Relaxed structures from a DFT study of AlEt3 adsorbed on hydroxylated rutile SnO2(110), with 4.7 terminal OH and 4.7 bridging OH per nm²

They can include metastable forms and reference structures, such as a clean host or a free molecule. Learned potentials proposed many of the starting structures, and made any amorphous part.

A slab (AlC6H39O108Sn48), relaxed in r2SCAN+rVV10 with the first 90 atoms held:
202
Lattice="11.7086 0 0 4.0184 10.9974 0 0 0 36" pbc="T T F"
H 0.828 0.143 5.003
H 3.453 1.976 5.006
H 6.062 3.806 5
H 8.692 5.643 5.003
H 11.317 7.475 5.007
H 13.927 9.304 5.001
O 2.922 1.295 5.444
O 5.537 3.125 5.444
O 8.164 4.962 5.444
O 10.786 6.794 5.445
O 13.402 8.622 5.445
O 4.319 10.459 5.444
H 6.565 1.755 5.693
H 9.187 3.588 5.692
H 11.807 5.422 5.694
H 2.718 7.256 5.695
H 5.341 9.089 5.694
H 7.963 10.921 5.693
O 7.095 1.01 6.107
O 9.716 2.843 6.107
O 12.337 4.676 6.109
O 3.249 6.51 6.108
O 5.871 8.343 6.108
O 8.492 10.176 6.108
O 9.669 0.12 7.24
O 12.29 1.953 7.241
O 3.202 3.786 7.242
O 5.824 5.619 7.24
O 8.445 7.452 7.241
O 11.066 9.284 7.242
Sn 2.659 1.777 7.392
Sn 5.279 3.61 7.392
Sn 7.901 5.443 7.391
Sn 10.522 7.275 7.392
Sn 13.143 9.109 7.392
Sn 4.056 10.942 7.392
Sn 8.5 1.793 7.465
Sn 11.122 3.626 7.466
Sn 2.034 5.459 7.466
Sn 4.655 7.292 7.465
Sn 7.277 9.125 7.465
Sn 9.898 10.958 7.466
O 4.719 1.633 7.638
O 7.339 3.466 7.635
O 9.961 5.299 7.638
O 12.582 7.132 7.638
O 3.494 8.965 7.635
O 6.116 10.798 7.637
O 7.262 0.776 8.745
O 9.883 2.609 8.745
O 12.504 4.442 8.746
O 3.417 6.274 8.745
O 6.038 8.107 8.745
O 8.659 9.94 8.746
O 11.658 0.071 9.449
O 2.571 1.904 9.449
O 5.192 3.738 9.449
O 7.813 5.571 9.449
O 10.434 7.403 9.45
O 13.056 9.236 9.45
Sn 1.314 0.911 10.747
O 5.114 1.058 10.712
Sn 3.936 2.744 10.747
O 7.735 2.891 10.712
Sn 6.556 4.577 10.747
O 10.356 4.724 10.713
Sn 9.178 6.41 10.747
O 12.977 6.557 10.713
Sn 11.799 8.243 10.747
O 3.89 8.39 10.713
Sn 14.42 10.076 10.748
O 6.511 10.223 10.714
Sn 7.173 0.904 10.802
Sn 9.794 2.737 10.802
Sn 12.415 4.57 10.802
Sn 3.328 6.403 10.802
Sn 5.949 8.236 10.802
Sn 8.57 10.069 10.803
O 9.226 0.759 10.857
O 11.847 2.592 10.857
O 2.76 4.425 10.857
O 5.381 6.258 10.858
O 8.002 8.091 10.858
O 10.623 9.924 10.857
O 2.657 1.782 12.054
O 5.278 3.615 12.054
O 7.899 5.448 12.054
O 10.52 7.28 12.055
O 13.141 9.114 12.055
O 4.054 10.947 12.054
O 7.124 0.977 12.848
O 3.281 6.472 12.849
O 5.898 8.303 12.849
O 8.522 10.14 12.847
O 9.747 2.808 12.852
O 12.366 4.636 12.85
O 9.642 0.165 14.046
Sn 11.694 0.017 14.1
Sn 2.607 1.851 14.097
O 12.26 1.996 14.057
Sn 5.231 3.684 14.102
O 3.18 3.828 14.058
Sn 7.851 5.516 14.1
O 5.799 5.661 14.054
Sn 10.472 7.35 14.097
O 8.417 7.495 14.052
Sn 7.24 9.176 14.148
Sn 13.094 9.183 14.1
O 11.04 9.331 14.05
Sn 5.848 0.014 14.15
O 4.668 1.698 14.194
Sn 8.469 1.845 14.151
O 7.289 3.529 14.199
Sn 11.085 3.678 14.165
O 9.908 5.363 14.185
Sn 13.709 5.51 14.153
O 12.531 7.198 14.191
Sn 4.622 7.343 14.16
O 3.444 9.029 14.189
O 6.062 10.862 14.189
O 8.599 10.029 15.443
O 7.207 0.867 15.457
O 9.81 2.688 15.469
O 12.456 4.514 15.451
O 3.369 6.344 15.453
O 5.988 8.189 15.457
O 10.385 7.47 16.149
O 11.606 0.139 16.16
O 2.531 1.958 16.156
O 5.164 3.795 16.171
O 7.772 5.621 16.162
O 13.01 9.318 16.157
O 10.306 4.786 17.232
O 5.081 1.127 17.306
O 12.935 6.616 17.254
O 3.839 8.447 17.262
O 6.473 10.286 17.289
Sn 1.281 0.955 17.436
Sn 3.898 2.791 17.428
O 7.668 2.927 17.411
Sn 9.153 6.457 17.434
Sn 11.775 8.279 17.425
Sn 14.392 10.118 17.447
Sn 7.135 0.944 17.512
Sn 9.753 2.814 17.53
Sn 6.53 4.632 17.451
Sn 12.364 4.642 17.508
Sn 3.282 6.469 17.511
Sn 5.899 8.307 17.518
Sn 8.523 10.129 17.487
O 11.83 2.628 17.644
O 2.73 4.461 17.645
O 5.361 6.301 17.65
O 10.594 9.942 17.598
O 9.201 0.802 17.69
O 7.98 8.131 17.661
O 2.684 1.754 18.798
O 5.236 3.667 18.8
O 7.933 5.424 18.802
O 10.558 7.238 18.785
O 13.165 9.074 18.793
O 4.098 10.899 18.792
H 3.204 1.024 19.23
H 8.464 4.7 19.245
H 11.093 6.493 19.204
H 13.689 8.335 19.221
H 4.625 10.152 19.215
H 5.664 3.081 19.448
O 12.088 5.126 19.448
O 8.361 10.654 19.446
O 6.748 1.021 19.546
O 9.616 3.405 19.456
O 3.027 6.954 19.456
O 5.622 8.782 19.461
H 5.934 0.474 19.666
H 11.493 4.47 19.846
H 2.523 6.269 19.917
H 5.081 8.105 19.893
H 8.019 9.947 20.008
H 9.418 2.684 20.074
H 9.958 0.901 20.296
H 10.475 9.302 20.689
H 7.14 3.773 20.878
C 9.439 0.83 21.26
Al 7.484 1.24 21.283
H 4.77 2.719 21.347
H 13.491 10.749 21.468
C 6.913 3.101 21.722
C 10.702 9.412 21.754
H 11.749 9.122 21.878
C 5.423 3.207 22.083
H 5.363 0.087 22.18
H 10.283 2.648 22.16
H 5.071 4.24 22.176
C 10.251 1.568 22.337
H 10.101 8.664 22.286
C 10.448 10.836 22.252
H 11.287 1.222 22.401
H 7.51 3.508 22.547
H 5.22 2.706 23.031
H 9.809 1.436 23.329
H 10.696 10.915 23.319

A slab (AlC6H39O108Sn48), relaxed in r2SCAN+rVV10 with the first 90 atoms held:
202
Lattice="11.7086 0 0 4.0184 10.9974 0 0 0 36" pbc="T T F"
H 0.828 0.143 5.003
H 3.453 1.976 5.006
H 6.062 3.806 5
H 8.692 5.643 5.003
H 11.317 7.475 5.007
H 13.927 9.304 5.001
O 2.922 1.295 5.444
O 5.537 3.125 5.444
O 8.164 4.962 5.444
O 10.786 6.794 5.445
O 13.402 8.622 5.445
O 4.319 10.459 5.444
H 6.565 1.755 5.693
H 9.187 3.588 5.692
H 11.807 5.422 5.694
H 2.718 7.256 5.695
H 5.341 9.089 5.694
H 7.963 10.921 5.693
O 7.095 1.01 6.107
O 9.716 2.843 6.107
O 12.337 4.676 6.109
O 3.249 6.51 6.108
O 5.871 8.343 6.108
O 8.492 10.176 6.108
O 9.669 0.12 7.24
O 12.29 1.953 7.241
O 3.202 3.786 7.242
O 5.824 5.619 7.24
O 8.445 7.452 7.241
O 11.066 9.284 7.242
Sn 2.659 1.777 7.392
Sn 5.279 3.61 7.392
Sn 7.901 5.443 7.391
Sn 10.522 7.275 7.392
Sn 13.143 9.109 7.392
Sn 4.056 10.942 7.392
Sn 8.5 1.793 7.465
Sn 11.122 3.626 7.466
Sn 2.034 5.459 7.466
Sn 4.655 7.292 7.465
Sn 7.277 9.125 7.465
Sn 9.898 10.958 7.466
O 4.719 1.633 7.638
O 7.339 3.466 7.635
O 9.961 5.299 7.638
O 12.582 7.132 7.638
O 3.494 8.965 7.635
O 6.116 10.798 7.637
O 7.262 0.776 8.745
O 9.883 2.609 8.745
O 12.504 4.442 8.746
O 3.417 6.274 8.745
O 6.038 8.107 8.745
O 8.659 9.94 8.746
O 11.658 0.071 9.449
O 2.571 1.904 9.449
O 5.192 3.738 9.449
O 7.813 5.571 9.449
O 10.434 7.403 9.45
O 13.056 9.236 9.45
Sn 1.314 0.911 10.747
O 5.114 1.058 10.712
Sn 3.936 2.744 10.747
O 7.735 2.891 10.712
Sn 6.556 4.577 10.747
O 10.356 4.724 10.713
Sn 9.178 6.41 10.747
O 12.977 6.557 10.713
Sn 11.799 8.243 10.747
O 3.89 8.39 10.713
Sn 14.42 10.076 10.748
O 6.511 10.223 10.714
Sn 7.173 0.904 10.802
Sn 9.794 2.737 10.802
Sn 12.415 4.57 10.802
Sn 3.328 6.403 10.802
Sn 5.949 8.236 10.802
Sn 8.57 10.069 10.803
O 9.226 0.759 10.857
O 11.847 2.592 10.857
O 2.76 4.425 10.857
O 5.381 6.258 10.858
O 8.002 8.091 10.858
O 10.623 9.924 10.857
O 2.657 1.782 12.054
O 5.278 3.615 12.054
O 7.899 5.448 12.054
O 10.52 7.28 12.055
O 13.141 9.114 12.055
O 4.054 10.947 12.054
O 7.126 0.973 12.849
O 9.743 2.804 12.848
O 12.368 4.641 12.847
O 3.279 6.476 12.849
O 5.902 8.306 12.852
O 8.521 10.135 12.85
O 5.797 5.663 14.047
Sn 11.696 0.017 14.1
O 9.644 0.162 14.056
Sn 2.608 1.851 14.095
O 12.261 1.997 14.052
Sn 5.231 3.684 14.099
Sn 11.085 3.678 14.148
O 3.176 3.833 14.05
Sn 7.85 5.516 14.1
Sn 10.471 7.349 14.098
O 8.415 7.496 14.058
Sn 13.095 9.182 14.104
O 11.044 9.326 14.06
Sn 5.846 0.012 14.153
O 4.668 1.699 14.19
Sn 8.467 1.845 14.16
O 7.289 3.53 14.188
O 9.908 5.364 14.188
Sn 13.712 5.513 14.152
O 12.532 7.197 14.197
Sn 4.623 7.343 14.152
O 3.443 9.028 14.2
Sn 7.239 9.177 14.164
O 6.063 10.862 14.182
O 12.441 4.534 15.444
O 8.611 10.012 15.45
O 7.215 0.845 15.452
O 9.833 2.692 15.457
O 3.362 6.368 15.461
O 5.964 8.188 15.469
O 2.521 1.969 16.146
O 11.617 0.121 16.162
O 5.147 3.82 16.155
O 7.763 5.638 16.159
O 10.396 7.455 16.158
O 13.029 9.291 16.175
O 5.073 1.117 17.25
O 6.46 10.286 17.226
O 7.684 2.947 17.26
O 10.318 4.788 17.291
O 12.949 6.628 17.32
Sn 1.289 0.959 17.433
Sn 3.91 2.779 17.419
Sn 6.53 4.618 17.443
Sn 9.144 6.454 17.439
Sn 11.761 8.289 17.431
O 3.823 8.424 17.423
Sn 7.128 0.969 17.51
Sn 9.743 2.809 17.518
Sn 12.368 4.632 17.488
Sn 3.294 6.439 17.518
Sn 5.908 8.315 17.53
Sn 8.518 10.142 17.505
Sn 14.395 10.131 17.453
O 9.207 0.804 17.649
O 2.728 4.439 17.586
O 7.984 8.127 17.646
O 10.592 9.96 17.644
O 11.824 2.633 17.661
O 5.361 6.303 17.688
O 2.696 1.738 18.781
O 5.299 3.574 18.787
O 7.94 5.398 18.793
O 10.547 7.251 18.801
O 13.093 9.178 18.8
O 4.086 10.926 18.803
H 3.232 0.993 19.199
H 5.825 2.834 19.214
H 8.468 4.65 19.216
H 11.067 6.521 19.232
H 4.62 10.204 19.247
O 12.205 5.152 19.448
O 8.243 10.629 19.445
O 6.868 1.459 19.455
O 9.463 3.285 19.461
H 13.493 8.626 19.492
O 5.778 8.93 19.453
O 2.941 6.461 19.555
H 13.819 5.937 19.668
H 7.634 9.979 19.834
H 6.36 0.776 19.915
H 8.918 2.611 19.894
H 11.863 4.442 20.007
H 5.64 8.222 20.098
H 6.063 6.397 20.25
H 2.563 3.748 20.622
H 15.006 9.153 20.906
C 5.651 6.379 21.267
Al 3.669 6.641 21.305
H 12.632 8.024 21.255
H 5.83 4.207 21.354
C 2.759 3.8 21.696
C 14.738 8.483 21.742
H 3.771 3.418 21.847
H 6.126 7.223 21.792
C 6.159 5.081 21.92
H 7.252 5.042 21.973
C 13.227 8.558 22.01
H 12.837 9.58 22.051
H 2.076 3.09 22.179
C 2.606 5.222 22.241
H 13.262 5.532 22.198
H 3.565 8.906 22.6
H 5.78 4.96 22.938
H 12.982 8.076 22.959
H 2.873 5.252 23.306

A slab (AlC6H39O108Sn48), relaxed in r2SCAN+rVV10 with the first 90 atoms held:
202
Lattice="11.7086 0 0 4.0184 10.9974 0 0 0 36" pbc="T T F"
H 0.828 0.143 5.003
H 3.453 1.976 5.006
H 6.062 3.806 5
H 8.692 5.643 5.003
H 11.317 7.475 5.007
H 13.927 9.304 5.001
O 2.922 1.295 5.444
O 5.537 3.125 5.444
O 8.164 4.962 5.444
O 10.786 6.794 5.445
O 13.402 8.622 5.445
O 4.319 10.459 5.444
H 6.565 1.755 5.693
H 9.187 3.588 5.692
H 11.807 5.422 5.694
H 2.718 7.256 5.695
H 5.341 9.089 5.694
H 7.963 10.921 5.693
O 7.095 1.01 6.107
O 9.716 2.843 6.107
O 12.337 4.676 6.109
O 3.249 6.51 6.108
O 5.871 8.343 6.108
O 8.492 10.176 6.108
O 9.669 0.12 7.24
O 12.29 1.953 7.241
O 3.202 3.786 7.242
O 5.824 5.619 7.24
O 8.445 7.452 7.241
O 11.066 9.284 7.242
Sn 2.659 1.777 7.392
Sn 5.279 3.61 7.392
Sn 7.901 5.443 7.391
Sn 10.522 7.275 7.392
Sn 13.143 9.109 7.392
Sn 4.056 10.942 7.392
Sn 8.5 1.793 7.465
Sn 11.122 3.626 7.466
Sn 2.034 5.459 7.466
Sn 4.655 7.292 7.465
Sn 7.277 9.125 7.465
Sn 9.898 10.958 7.466
O 4.719 1.633 7.638
O 7.339 3.466 7.635
O 9.961 5.299 7.638
O 12.582 7.132 7.638
O 3.494 8.965 7.635
O 6.116 10.798 7.637
O 7.262 0.776 8.745
O 9.883 2.609 8.745
O 12.504 4.442 8.746
O 3.417 6.274 8.745
O 6.038 8.107 8.745
O 8.659 9.94 8.746
O 11.658 0.071 9.449
O 2.571 1.904 9.449
O 5.192 3.738 9.449
O 7.813 5.571 9.449
O 10.434 7.403 9.45
O 13.056 9.236 9.45
Sn 1.314 0.911 10.747
O 5.114 1.058 10.712
Sn 3.936 2.744 10.747
O 7.735 2.891 10.712
Sn 6.556 4.577 10.747
O 10.356 4.724 10.713
Sn 9.178 6.41 10.747
O 12.977 6.557 10.713
Sn 11.799 8.243 10.747
O 3.89 8.39 10.713
Sn 14.42 10.076 10.748
O 6.511 10.223 10.714
Sn 7.173 0.904 10.802
Sn 9.794 2.737 10.802
Sn 12.415 4.57 10.802
Sn 3.328 6.403 10.802
Sn 5.949 8.236 10.802
Sn 8.57 10.069 10.803
O 9.226 0.759 10.857
O 11.847 2.592 10.857
O 2.76 4.425 10.857
O 5.381 6.258 10.858
O 8.002 8.091 10.858
O 10.623 9.924 10.857
O 2.657 1.782 12.054
O 5.278 3.615 12.054
O 7.899 5.448 12.054
O 10.52 7.28 12.055
O 13.141 9.114 12.055
O 4.054 10.947 12.054
O 7.124 0.97 12.85
O 9.747 2.806 12.849
O 12.364 4.636 12.848
O 3.28 6.474 12.847
O 5.901 8.308 12.849
O 8.523 10.139 12.853
O 8.418 7.496 14.047
Sn 11.698 0.018 14.104
O 9.647 0.162 14.06
Sn 2.609 1.85 14.1
O 12.265 1.995 14.055
Sn 5.23 3.684 14.095
O 3.175 3.829 14.053
Sn 7.853 5.517 14.098
Sn 13.706 5.51 14.146
O 5.798 5.666 14.05
Sn 10.471 7.349 14.1
Sn 13.092 9.182 14.098
O 11.036 9.328 14.058
Sn 5.842 0.012 14.165
O 4.666 1.698 14.184
Sn 8.467 1.845 14.153
O 7.289 3.532 14.19
Sn 11.088 3.677 14.16
O 9.91 5.363 14.189
O 12.529 7.196 14.189
Sn 4.625 7.347 14.151
O 3.445 9.03 14.195
Sn 7.245 9.176 14.153
O 6.065 10.861 14.199
O 3.357 6.362 15.441
O 7.214 0.848 15.45
O 9.836 2.678 15.453
O 12.454 4.524 15.456
O 5.982 8.203 15.461
O 8.584 10.021 15.471
O 5.144 3.804 16.146
O 11.634 0.125 16.176
O 2.529 1.951 16.163
O 7.769 5.652 16.155
O 10.383 7.471 16.16
O 13.018 9.288 16.158
O 5.064 1.119 17.229
O 7.694 2.95 17.252
O 10.306 4.781 17.262
O 12.939 6.62 17.288
O 3.856 8.457 17.309
Sn 3.913 2.792 17.43
Sn 6.533 4.614 17.422
Sn 9.15 6.452 17.444
Sn 11.766 8.286 17.437
Sn 14.383 10.121 17.431
O 6.446 10.259 17.432
Sn 1.288 0.967 17.457
Sn 7.123 0.977 17.505
Sn 9.749 2.803 17.511
Sn 12.365 4.642 17.517
Sn 3.282 6.46 17.483
Sn 5.909 8.276 17.52
Sn 8.532 10.144 17.532
O 9.197 0.794 17.645
O 5.353 6.277 17.594
O 10.609 9.959 17.64
O 11.828 2.636 17.651
O 2.737 4.463 17.654
O 7.976 8.134 17.69
O 11.695 0.008 18.806
O 2.697 1.764 18.802
O 5.318 3.575 18.785
O 7.923 5.408 18.789
O 10.559 7.235 18.794
O 13.17 9.081 18.801
H 3.231 1.043 19.243
H 5.854 2.827 19.197
H 8.449 4.671 19.22
H 11.087 6.489 19.217
H 13.69 8.349 19.228
O 6.844 1.461 19.445
O 3.119 6.963 19.444
O 9.493 3.292 19.455
O 12.094 5.118 19.461
H 4.428 10.448 19.481
O 8.423 10.745 19.458
O 5.51 8.336 19.554
H 4.705 7.775 19.671
H 6.236 0.81 19.832
H 8.988 2.609 19.918
H 11.554 4.442 19.897
H 2.741 6.263 19.992
H 8.25 10.037 20.096
H 8.522 8.121 20.257
H 2.045 0.248 20.808
C 8.129 8.172 21.282
Al 6.193 8.669 21.29
H 7.768 6.02 21.47
C 5.717 10.581 21.612
H 4.621 10.686 21.631
H 9.43 6.481 21.837
H 3.082 8.211 21.792
H 8.754 8.914 21.799
H 4.984 6.476 21.879
C 8.385 6.798 21.929
C 5.044 7.447 22.39
C 3.647 7.983 22.701
C 2.262 0.096 22.945
H 3.355 0.06 22.953
H 8.143 6.806 22.994
H 1.973 1.128 23.166
H 3.043 7.276 23.282
H 5.587 7.252 23.323
H 3.694 8.909 23.279
H 5.938 10.48 23.783

A slab (AlC6H39O108Sn48), relaxed in r2SCAN+rVV10 with the first 90 atoms held:
202
Lattice="11.7086 0 0 4.0184 10.9974 0 0 0 36" pbc="T T F"
H 0.828 0.143 5.003
H 3.453 1.976 5.006
H 6.062 3.806 5
H 8.692 5.643 5.003
H 11.317 7.475 5.007
H 13.927 9.304 5.001
O 2.922 1.295 5.444
O 5.537 3.125 5.444
O 8.164 4.962 5.444
O 10.786 6.794 5.445
O 13.402 8.622 5.445
O 4.319 10.459 5.444
H 6.565 1.755 5.693
H 9.187 3.588 5.692
H 11.807 5.422 5.694
H 2.718 7.256 5.695
H 5.341 9.089 5.694
H 7.963 10.921 5.693
O 7.095 1.01 6.107
O 9.716 2.843 6.107
O 12.337 4.676 6.109
O 3.249 6.51 6.108
O 5.871 8.343 6.108
O 8.492 10.176 6.108
O 9.669 0.12 7.24
O 12.29 1.953 7.241
O 3.202 3.786 7.242
O 5.824 5.619 7.24
O 8.445 7.452 7.241
O 11.066 9.284 7.242
Sn 2.659 1.777 7.392
Sn 5.279 3.61 7.392
Sn 7.901 5.443 7.391
Sn 10.522 7.275 7.392
Sn 13.143 9.109 7.392
Sn 4.056 10.942 7.392
Sn 8.5 1.793 7.465
Sn 11.122 3.626 7.466
Sn 2.034 5.459 7.466
Sn 4.655 7.292 7.465
Sn 7.277 9.125 7.465
Sn 9.898 10.958 7.466
O 4.719 1.633 7.638
O 7.339 3.466 7.635
O 9.961 5.299 7.638
O 12.582 7.132 7.638
O 3.494 8.965 7.635
O 6.116 10.798 7.637
O 7.262 0.776 8.745
O 9.883 2.609 8.745
O 12.504 4.442 8.746
O 3.417 6.274 8.745
O 6.038 8.107 8.745
O 8.659 9.94 8.746
O 11.658 0.071 9.449
O 2.571 1.904 9.449
O 5.192 3.738 9.449
O 7.813 5.571 9.449
O 10.434 7.403 9.45
O 13.056 9.236 9.45
Sn 1.314 0.911 10.747
O 5.114 1.058 10.712
Sn 3.936 2.744 10.747
O 7.735 2.891 10.712
Sn 6.556 4.577 10.747
O 10.356 4.724 10.713
Sn 9.178 6.41 10.747
O 12.977 6.557 10.713
Sn 11.799 8.243 10.747
O 3.89 8.39 10.713
Sn 14.42 10.076 10.748
O 6.511 10.223 10.714
Sn 7.173 0.904 10.802
Sn 9.794 2.737 10.802
Sn 12.415 4.57 10.802
Sn 3.328 6.403 10.802
Sn 5.949 8.236 10.802
Sn 8.57 10.069 10.803
O 9.226 0.759 10.857
O 11.847 2.592 10.857
O 2.76 4.425 10.857
O 5.381 6.258 10.858
O 8.002 8.091 10.858
O 10.623 9.924 10.857
O 2.657 1.782 12.054
O 5.278 3.615 12.054
O 7.899 5.448 12.054
O 10.52 7.28 12.055
O 13.141 9.114 12.055
O 4.054 10.947 12.054
O 12.373 4.638 12.85
O 7.13 0.966 12.865
O 9.736 2.792 12.856
O 3.294 6.476 12.861
O 5.903 8.299 12.865
O 8.526 10.134 12.863
Sn 11.701 0.013 14.097
O 9.644 0.163 14.116
Sn 2.613 1.85 14.098
O 12.264 1.997 14.093
Sn 5.231 3.677 14.1
Sn 11.082 3.671 14.113
O 3.175 3.832 14.086
Sn 7.856 5.51 14.097
Sn 13.72 5.516 14.131
O 5.799 5.659 14.12
Sn 10.478 7.342 14.101
O 8.426 7.49 14.116
Sn 13.094 9.176 14.098
O 11.039 9.322 14.109
Sn 5.846 0.01 14.161
O 4.666 1.694 14.23
Sn 8.463 1.841 14.169
O 7.289 3.526 14.232
O 9.916 5.357 14.22
O 12.534 7.189 14.22
Sn 4.621 7.342 14.174
O 3.445 9.028 14.233
Sn 7.247 9.176 14.156
O 6.069 10.864 14.239
O 12.427 4.538 15.448
O 7.193 0.874 15.494
O 9.832 2.734 15.489
O 3.321 6.36 15.509
O 5.991 8.184 15.478
O 8.609 10.022 15.492
O 11.618 0.148 16.198
O 2.521 2.012 16.198
O 5.139 3.786 16.196
O 7.828 5.574 16.2
O 10.442 7.393 16.215
O 13.014 9.25 16.189
O 3.835 8.457 17.321
O 6.46 10.284 17.325
Sn 1.304 0.955 17.437
O 5.075 1.125 17.395
O 7.717 2.973 17.413
Sn 6.515 4.623 17.44
Sn 12.39 4.598 17.432
Sn 14.382 10.116 17.432
Sn 7.132 0.971 17.534
Sn 3.909 2.792 17.491
Sn 9.753 2.781 17.524
Sn 9.139 6.464 17.469
Sn 5.897 8.306 17.506
Sn 11.766 8.3 17.482
Sn 8.521 10.143 17.532
O 9.207 0.78 17.641
O 10.334 4.779 17.61
Sn 3.285 6.476 17.563
O 12.887 6.574 17.556
O 5.36 6.297 17.685
O 7.969 8.132 17.722
O 10.6 9.97 17.743
O 11.827 2.626 17.791
O 2.718 4.46 17.802
O 2.692 1.712 18.867
O 5.313 3.605 18.865
O 7.856 5.489 18.87
O 10.468 7.353 18.899
O 13.173 9.106 18.859
O 4.112 10.888 18.89
H 3.232 0.957 19.243
H 4.655 10.095 19.216
H 5.847 2.884 19.287
H 13.697 8.385 19.293
O 7.019 1.469 19.527
H 7.394 6.106 19.456
O 3.196 7.011 19.538
H 10.028 8.012 19.455
O 5.609 8.727 19.495
O 8.233 10.506 19.525
O 9.5 2.717 19.629
H 8.639 2.257 19.789
H 11.416 5.124 19.849
H 4.938 8.095 19.812
H 7.583 9.866 19.851
H 6.625 0.758 20.047
H 12.778 3.981 20.014
H 2.925 6.274 20.096
H 11.565 0.821 20.208
C 11.932 4.448 20.544
O 11.511 1.395 21.032
Al 10.605 3.048 20.999
H 1.855 1.638 21.189
H 13.022 6.167 21.404
H 5.389 10.181 21.455
C 12.458 5.283 21.719
C 1.029 1.286 21.81
H 7.784 2.155 22.104
H 11.636 5.649 22.339
C 5.253 10.87 22.29
H 13.11 4.696 22.371
H 0.899 1.976 22.645
C 9.641 3.141 22.704
H 8.982 1.054 22.764
H 9.183 4.134 22.809
C 8.562 2.059 22.866
H 4.406 10.536 22.89
H 6.154 10.826 22.906
H 10.352 3.079 23.54
H 8.063 2.1 23.839

A slab (H24O108Sn48), relaxed in r2SCAN+rVV10 with the first 90 atoms held:
180
Lattice="11.7086 0 0 4.0184 10.9974 0 0 0 32" pbc="T T F"
H 0.828 0.143 5.003
H 3.453 1.976 5.006
H 6.062 3.806 5
H 8.692 5.643 5.003
H 11.317 7.475 5.007
H 13.927 9.304 5.001
O 2.922 1.295 5.444
O 5.537 3.125 5.444
O 8.164 4.962 5.444
O 10.786 6.794 5.445
O 13.402 8.622 5.445
O 4.319 10.459 5.444
H 6.565 1.755 5.693
H 9.187 3.588 5.692
H 11.807 5.422 5.694
H 2.718 7.256 5.695
H 5.341 9.089 5.694
H 7.963 10.921 5.693
O 7.095 1.01 6.107
O 9.716 2.843 6.107
O 12.337 4.676 6.109
O 3.249 6.51 6.108
O 5.871 8.343 6.108
O 8.492 10.176 6.108
O 9.669 0.12 7.24
O 12.29 1.953 7.241
O 3.202 3.786 7.242
O 5.824 5.619 7.24
O 8.445 7.452 7.241
O 11.066 9.284 7.242
Sn 2.659 1.777 7.392
Sn 5.279 3.61 7.392
Sn 7.901 5.443 7.391
Sn 10.522 7.275 7.392
Sn 13.143 9.109 7.392
Sn 4.056 10.942 7.392
Sn 8.5 1.793 7.465
Sn 11.122 3.626 7.466
Sn 2.034 5.459 7.466
Sn 4.655 7.292 7.465
Sn 7.277 9.125 7.465
Sn 9.898 10.958 7.466
O 4.719 1.633 7.638
O 7.339 3.466 7.635
O 9.961 5.299 7.638
O 12.582 7.132 7.638
O 3.494 8.965 7.635
O 6.116 10.798 7.637
O 7.262 0.776 8.745
O 9.883 2.609 8.745
O 12.504 4.442 8.746
O 3.417 6.274 8.745
O 6.038 8.107 8.745
O 8.659 9.94 8.746
O 11.658 0.071 9.449
O 2.571 1.904 9.449
O 5.192 3.738 9.449
O 7.813 5.571 9.449
O 10.434 7.403 9.45
O 13.056 9.236 9.45
Sn 1.314 0.911 10.747
O 5.114 1.058 10.712
Sn 3.936 2.744 10.747
O 7.735 2.891 10.712
Sn 6.556 4.577 10.747
O 10.356 4.724 10.713
Sn 9.178 6.41 10.747
O 12.977 6.557 10.713
Sn 11.799 8.243 10.747
O 3.89 8.39 10.713
Sn 14.42 10.076 10.748
O 6.511 10.223 10.714
Sn 7.173 0.904 10.802
Sn 9.794 2.737 10.802
Sn 12.415 4.57 10.802
Sn 3.328 6.403 10.802
Sn 5.949 8.236 10.802
Sn 8.57 10.069 10.803
O 9.226 0.759 10.857
O 11.847 2.592 10.857
O 2.76 4.425 10.857
O 5.381 6.258 10.858
O 8.002 8.091 10.858
O 10.623 9.924 10.857
O 2.657 1.782 12.054
O 5.278 3.615 12.054
O 7.899 5.448 12.054
O 10.52 7.28 12.055
O 13.141 9.114 12.055
O 4.054 10.947 12.054
O 3.277 6.462 12.847
O 5.904 8.298 12.845
O 8.529 10.133 12.846
O 7.136 0.972 12.85
O 9.754 2.805 12.857
O 12.365 4.631 12.855
Sn 11.697 0.015 14.099
O 9.643 0.164 14.057
Sn 2.61 1.848 14.098
O 12.265 1.993 14.063
Sn 5.23 3.68 14.094
O 3.176 3.828 14.058
Sn 7.854 5.51 14.097
O 5.8 5.661 14.059
Sn 4.617 7.339 14.146
Sn 10.476 7.345 14.098
O 8.42 7.491 14.065
Sn 7.245 9.175 14.146
Sn 13.096 9.182 14.095
O 11.04 9.327 14.061
Sn 5.851 0.017 14.152
O 4.669 1.695 14.171
Sn 8.475 1.85 14.169
O 7.288 3.53 14.181
Sn 11.089 3.675 14.184
O 9.909 5.364 14.192
Sn 13.701 5.505 14.167
O 12.531 7.198 14.18
O 3.445 9.027 14.172
O 6.067 10.857 14.178
O 3.353 6.371 15.45
O 5.982 8.185 15.442
O 8.606 10.019 15.446
O 7.196 0.876 15.46
O 9.808 2.715 15.484
O 12.433 4.545 15.476
O 2.552 1.943 16.148
O 5.169 3.773 16.146
O 13.022 9.287 16.148
O 11.623 0.106 16.151
O 7.787 5.6 16.162
O 10.407 7.446 16.161
O 5.066 1.116 17.286
O 12.908 6.613 17.307
O 3.837 8.449 17.286
O 6.46 10.279 17.286
Sn 1.283 0.957 17.418
Sn 3.906 2.79 17.431
O 7.707 2.971 17.358
Sn 6.514 4.613 17.424
O 10.306 4.804 17.392
Sn 9.146 6.454 17.419
Sn 11.78 8.294 17.421
Sn 14.386 10.121 17.435
Sn 7.129 0.98 17.522
O 11.84 2.616 17.54
Sn 3.27 6.469 17.509
Sn 5.891 8.304 17.49
Sn 8.521 10.142 17.494
O 9.186 0.771 17.608
Sn 9.767 2.795 17.576
O 2.769 4.468 17.576
Sn 12.38 4.625 17.566
O 5.348 6.29 17.637
O 7.972 8.128 17.638
O 10.603 9.966 17.652
O 2.685 1.744 18.788
O 5.306 3.579 18.797
O 7.855 5.501 18.802
O 10.487 7.338 18.8
O 13.168 9.067 18.798
O 4.086 10.91 18.791
H 3.207 1.02 19.221
H 5.839 2.837 19.213
H 13.692 8.314 19.207
H 4.607 10.186 19.222
H 7.427 6.081 19.444
H 10.101 7.942 19.447
O 6.85 1.435 19.472
O 9.805 2.954 19.541
O 12.437 4.811 19.53
O 3.021 6.926 19.463
O 5.687 8.681 19.469
O 8.292 10.511 19.471
H 7.645 9.892 19.841
H 6.313 0.755 19.902
H 9.065 2.476 19.935
H 11.72 4.3 19.932
H 2.465 6.246 19.878
H 5.047 8.061 19.851
